Relaxed surfaces of Fe6Zn2C (P4/mmm)

Miller indices refer to the conventional cell with roughly a = 3.8 Å, c = 7.1 Å. A slab's termination, or an adsorbate's site, needn't be the most stable one. Unless it was free, the lattice is the bulk crystal's, which may come from another functional.

A (001) slab (2 C, 12 Fe and 4 Zn atoms, net moment 30.4 μB), relaxed in r2SCAN with the first 9 atoms held:
18
Lattice="3.8777 0 0 0 3.8777 0 0 0 26.123" pbc="T T F"
Fe 1.939 0 10.5
Fe 0 1.939 10.5
Fe 0 0 12.018
Zn 1.939 1.939 12.193
C 0 0 13.93
Fe 1.939 0 13.93
Fe 0 1.939 13.93
Zn 1.939 1.939 15.666
Fe 0 0 15.842
C 0 0 6.888
Fe 1.939 0 7.215
Fe 0 1.939 7.215
Zn 1.939 1.939 8.843
Fe 0 0 8.939
Fe 1.939 0 17.373
Fe 0 1.939 17.373
Fe 0 0 18.834
Zn 1.939 1.939 19.018

A (112) slab (10 C, 60 Fe and 20 Zn atoms, net moment 151.4 μB), relaxed in r2SCAN:
90
Lattice="8.7823 0 0 0 10.9677 0 0 0 24.8484" pbc="T T F"
C 8.23 10.963 7.493
Zn 1.401 2.79 7.839
Zn 1.395 8.173 7.85
Fe 1.354 0.001 8.032
Fe 5.644 2.758 7.993
Zn 5.788 5.481 7.988
Fe 5.643 8.201 8.003
Zn 5.916 10.965 7.979
Fe 3.568 1.36 8.14
Fe 1.429 5.477 8.125
Fe 3.567 9.602 8.145
Fe 3.572 4.114 8.182
Fe 3.569 6.847 8.189
Fe 8.081 1.598 8.26
Fe 8.075 4.201 8.312
Fe 8.071 6.763 8.326
Fe 8.066 9.36 8.256
C 7.026 2.851 9.224
C 7.013 8.115 9.242
Fe 1.84 1.387 10.044
Fe 1.843 9.583 10.04
Fe 3.97 0.001 10.064
Fe 1.85 4.089 10.114
Fe 3.948 5.477 10.112
Fe 1.849 6.865 10.11
Zn 8.482 0.007 10.29
Zn 4.059 2.723 10.256
Zn 4.063 8.24 10.268
Fe 6.348 1.401 10.366
Fe 6.276 4.108 10.45
Zn 8.489 5.468 10.411
Fe 8.567 8.203 10.435
Fe 6.336 9.579 10.379
Fe 8.565 2.76 10.452
Fe 6.27 6.832 10.46
C 5.423 0.024 11.333
C 5.357 5.451 11.441
Fe 2.152 8.246 12.148
Zn 2.269 0.009 12.222
Fe 2.169 2.721 12.182
Zn 2.274 5.474 12.263
Fe 0.111 1.371 12.424
Fe 4.502 1.371 12.424
Fe 4.489 4.039 12.429
Fe 0.111 6.855 12.424
Fe 4.502 6.855 12.424
Fe 0.099 9.617 12.384
Fe 4.515 9.671 12.419
Fe 0.123 4.092 12.464
Zn 6.736 2.733 12.627
Zn 6.731 8.236 12.585
Fe 6.835 0.021 12.666
Fe 6.852 5.464 12.701
C 3.647 8.259 13.407
C 3.581 2.718 13.515
Fe 0.437 5.507 14.413
Fe 2.734 6.878 14.389
Zn 0.515 8.242 14.437
Fe 2.729 9.602 14.399
Fe 0.439 10.95 14.396
Fe 2.656 1.341 14.482
Fe 2.668 4.131 14.469
Zn 4.945 0.019 14.593
Zn 0.522 2.735 14.559
Zn 4.941 5.47 14.581
Fe 7.155 6.844 14.738
Fe 5.057 8.233 14.736
Fe 7.154 9.621 14.734
Fe 7.164 1.355 14.805
Fe 5.034 2.741 14.784
Fe 7.161 4.126 14.809
C 1.992 5.595 15.606
C 1.978 10.858 15.624
Fe 0.933 6.947 16.523
Fe 0.93 9.509 16.536
Fe 0.924 1.144 16.588
Fe 0.938 4.349 16.593
Fe 5.436 1.382 16.709
Fe 5.437 4.107 16.704
Fe 5.435 6.862 16.66
Fe 7.575 8.233 16.724
Fe 5.432 9.595 16.666
Fe 7.65 2.741 16.816
Fe 3.362 5.508 16.846
Zn 3.089 2.744 16.869
Zn 3.216 8.229 16.86
Fe 3.36 10.952 16.855
Zn 7.609 5.536 16.999
Zn 7.603 10.92 17.01
C 0.774 2.746 17.356
